Relaxed point defects in InAsS3 (Cmc21)

Each is one defect in a periodic cell, named by the atoms that it adds and removes. Nearby atoms may have rearranged, and its site needn't be the most stable one. Unless it was free, the lattice is the bulk crystal's, which may come from another functional.

One interstitial K atom (As10In10KS30, charge +1), loosely relaxed in r2SCAN+rVV10:
51
Lattice="7.3838 0 -6.3135 5.5379 9.3565 0 5.5379 -9.3565 6.3135" pbc="T T T"
S 9.201 4.665 -5.317
S 11.137 7.752 -4.289
S 9.258 -2.051 -4.121
S 7.32 1.615 -4.121
S 11.12 1.594 -4.138
In 9.244 6.312 -3.233
As 12.933 2.697 -3.099
As 5.348 2.781 -3.137
As 9.138 2.776 -3.131
In 12.879 6.168 -3.078
S 11.078 4.645 -2.221
S 7.419 4.702 -2.183
S 9.288 -4.803 -2.129
S 9.211 1.534 -1.157
S 5.403 1.586 -1.144
S 12.9 1.551 -1.101
S 16.65 1.584 -1.101
S 3.686 -1.663 -1.026
S 7.341 -1.515 -1.025
S 11.12 -1.504 -1.045
S 14.796 -1.423 -1.009
In 11.043 3.033 -0.068
In 9.211 -6.331 -0.017
In 12.861 -6.178 0.004
As 5.589 -2.741 -0.007
As 9.26 -2.726 -0.042
As 16.639 -2.673 -0.019
As 12.968 -2.631 -0.015
In 7.346 2.825 0.013
In 3.686 3.198 -0.02
As 7.469 6.218 -0.02
K 1.825 0.088 0.582
S 7.361 -4.628 0.875
S 11.03 -4.648 0.94
S 9.164 4.585 0.929
S 5.602 4.575 0.953
S 9.268 -1.552 1.946
S 5.486 -1.601 1.997
S 12.932 -1.55 2.009
S 9.243 -7.821 2.126
S 11.102 1.53 2.085
S 7.404 1.381 2.216
As 7.266 -6.407 2.957
In 11.096 -3.05 3.091
In 7.422 -2.917 3.095
In 3.789 -3.203 3.224
As 9.156 2.637 3.175
S 9.238 -4.613 4.045
S 5.662 -4.644 4.071
S 7.349 -7.398 4.973
S 11.026 -1.602 5.26

One interstitial K atom (As10In10KS30, charge -1), loosely relaxed in r2SCAN+rVV10:
51
Lattice="7.3838 0 -6.3135 5.5379 9.3565 0 5.5379 -9.3565 6.3135" pbc="T T T"
S 9.311 4.739 -5.37
S 9.229 -1.49 -4.291
S 11.068 7.854 -4.292
S 10.969 1.542 -4.235
S 7.476 1.596 -4.148
As 12.868 2.67 -3.378
In 11.069 -2.962 -3.168
As 5.468 2.81 -3.244
As 9.201 2.813 -3.162
In 9.227 6.385 -3.181
In 12.906 6.407 -3.182
S 9.196 -4.448 -2.197
S 7.409 4.812 -2.218
S 11.088 4.878 -2.181
S 12.966 1.641 -1.288
S 5.538 1.744 -1.276
S 9.246 1.687 -1.123
S 3.707 -1.407 -0.981
S 7.39 -1.358 -1.029
S 11.006 -1.394 -0.957
S 14.947 -1.385 -1.045
S 16.601 1.634 -0.531
In 9.138 -6.188 -0.103
As 9.092 -2.632 -0.082
In 3.697 3.127 -0.068
In 11.139 3.095 -0.095
In 7.383 3.208 -0.091
In 13.044 -6.167 -0.002
As 5.488 -2.679 0.004
As 16.739 -2.67 0.021
As 7.407 6.741 0.01
As 12.636 -2.688 0.083
S 7.408 -4.586 0.901
S 11.203 -4.414 0.888
S 5.549 4.784 0.908
S 9.298 4.836 0.855
S 6.897 1.443 1.706
S 11.482 1.417 1.857
S 9.22 -1.576 2.036
S 5.517 -1.547 2.076
S 12.871 -1.525 2.086
S 9.238 -7.806 2.172
K 9.187 2.863 3.017
As 7.367 -6.705 3.063
In 7.38 -3.057 3.142
In 11.083 -2.933 3.243
S 9.296 -4.558 4.104
As 8.751 0.105 4.117
S 5.56 -4.5 4.167
S 7.363 -7.722 5.156
S 11.09 -1.354 5.349

One interstitial K atom (As10In10KS30, atomic moments summing to 0.6 μB), loosely relaxed in r2SCAN+rVV10:
51
Lattice="7.3838 0 -6.3135 5.5379 9.3565 0 5.5379 -9.3565 6.3135" pbc="T T T"
S 9.292 4.744 -5.363
S 9.247 -1.508 -4.279
S 11.076 7.855 -4.323
S 10.972 1.54 -4.224
S 7.463 1.608 -4.141
As 12.853 2.674 -3.365
In 11.099 -2.945 -3.155
As 5.468 2.818 -3.231
As 9.19 2.83 -3.161
In 9.248 6.392 -3.19
In 12.889 6.401 -3.193
S 9.196 -4.424 -2.171
S 7.426 4.812 -2.208
S 11.085 4.873 -2.174
S 12.942 1.637 -1.295
S 5.514 1.737 -1.256
S 14.916 -1.337 -1.113
S 9.241 1.702 -1.115
S 3.723 -1.375 -0.99
S 7.387 -1.37 -1.018
S 10.994 -1.38 -0.955
S 16.594 1.663 -0.524
In 9.104 -6.199 -0.098
As 9.111 -2.659 -0.104
In 3.666 3.11 -0.063
In 11.123 3.118 -0.091
In 7.36 3.181 -0.08
In 13.05 -6.171 -0.002
As 16.767 -2.702 0.014
As 5.519 -2.633 -0.02
As 7.503 6.731 0.022
As 12.606 -2.687 0.089
S 7.402 -4.568 0.906
S 11.197 -4.433 0.898
S 5.502 4.834 0.893
S 9.238 4.851 0.869
S 6.915 1.437 1.751
S 11.468 1.426 1.853
S 9.223 -1.621 2.032
S 9.23 -7.781 2.149
S 5.55 -1.551 2.058
S 12.864 -1.545 2.086
K 9.186 2.877 3.026
As 7.355 -6.692 3.058
In 7.386 -3.076 3.146
In 11.089 -2.981 3.246
S 9.288 -4.576 4.115
As 8.903 0.053 4.105
S 5.559 -4.498 4.165
S 7.353 -7.738 5.14
S 11.076 -1.375 5.326
